Relaxed surfaces of GdCoGa2 (Cmmm)

Miller indices refer to the conventional cell with roughly a = 4.1 Å, b = 17.6 Å, c = 4.0 Å. A slab's termination, or an adsorbate's site, needn't be the most stable one. Unless it was free, the lattice is the bulk crystal's, which may come from another functional.

A (010) slab (4 Co, 8 Ga and 4 Gd atoms), relaxed in RPBE:
16
Lattice="5.8048 0 0 -0.1606 5.8026 0 0 0 22.9211" pbc="T T F"
Ga 1.407 1.455 7.706
Ga 4.229 4.356 7.706
Gd 4.309 1.455 8.987
Gd 1.326 4.356 8.987
Co 1.407 1.455 10.073
Co 4.229 4.356 10.073
Ga 2.898 0.004 11.461
Ga 5.8 0.004 11.461
Ga 2.818 2.906 11.461
Ga 5.72 2.906 11.461
Co 1.406 1.455 12.848
Co 4.229 4.356 12.848
Gd 4.309 1.455 13.934
Gd 1.326 4.356 13.934
Ga 1.407 1.455 15.215
Ga 4.229 4.356 15.215

A (010) slab with H added as an adsorbate (4 Co, 8 Ga, 4 Gd and 1 H atoms, net moment 0.1 μB), relaxed in RPBE with the first 10 atoms held:
17
Lattice="5.8048 0 0 -0.1606 5.8026 0 0 0 22.9211" pbc="T T F"
Ga 1.407 1.455 6.456
Ga 4.229 4.356 6.456
Gd 4.309 1.455 7.737
Gd 1.326 4.356 7.737
Co 1.407 1.455 8.823
Co 4.229 4.356 8.823
Ga 2.898 0.004 10.211
Ga 5.8 0.004 10.211
Ga 2.818 2.906 10.211
Ga 5.72 2.906 10.211
Co 1.429 1.433 11.556
Co 4.207 4.378 11.568
Gd 4.342 1.502 12.724
Gd 1.28 4.323 12.724
Ga 1.406 1.459 13.941
Ga 4.208 4.375 13.946
H -0.037 2.86 14.17

A (010) slab with CH3 added as an adsorbate (1 C, 4 Co, 8 Ga, 4 Gd and 3 H atoms, net moment 1.2 μB), relaxed in RPBE with the first 10 atoms held:
20
Lattice="5.8048 0 0 -0.1606 5.8026 0 0 0 22.9211" pbc="T T F"
Ga 1.407 1.455 6.456
Ga 4.229 4.356 6.456
Gd 4.309 1.455 7.737
Gd 1.326 4.356 7.737
Co 1.407 1.455 8.823
Co 4.229 4.356 8.823
Ga 2.898 0.004 10.211
Ga 5.8 0.004 10.211
Ga 2.818 2.906 10.211
Ga 5.72 2.906 10.211
Co 4.248 4.361 11.6
Co 1.395 1.452 11.756
Gd 4.305 1.354 12.621
Gd 1.19 4.369 12.615
Ga 3.874 4.1 13.908
Ga 1.539 1.565 14.117
C 1.021 1.24 16.046
H 5.741 1.345 16.192
H 1.325 0.231 16.358
H 1.533 1.976 16.682

A (010) slab (4 Co, 8 Ga and 4 Gd atoms, net moment 0.6 μB), relaxed in RPBE with the first 10 atoms held:
16
Lattice="5.8048 0 0 -0.1606 5.8026 0 0 0 22.9211" pbc="T T F"
Ga 1.407 1.455 6.456
Ga 4.229 4.356 6.456
Gd 4.309 1.455 7.737
Gd 1.326 4.356 7.737
Co 1.407 1.455 8.823
Co 4.229 4.356 8.823
Ga 2.898 0.004 10.211
Ga 5.8 0.004 10.211
Ga 2.818 2.906 10.211
Ga 5.72 2.906 10.211
Co 1.392 1.439 11.598
Co 4.246 4.365 11.598
Gd 4.357 1.403 12.687
Gd 1.24 4.415 12.689
Ga 1.552 1.614 13.957
Ga 4.026 4.213 13.955
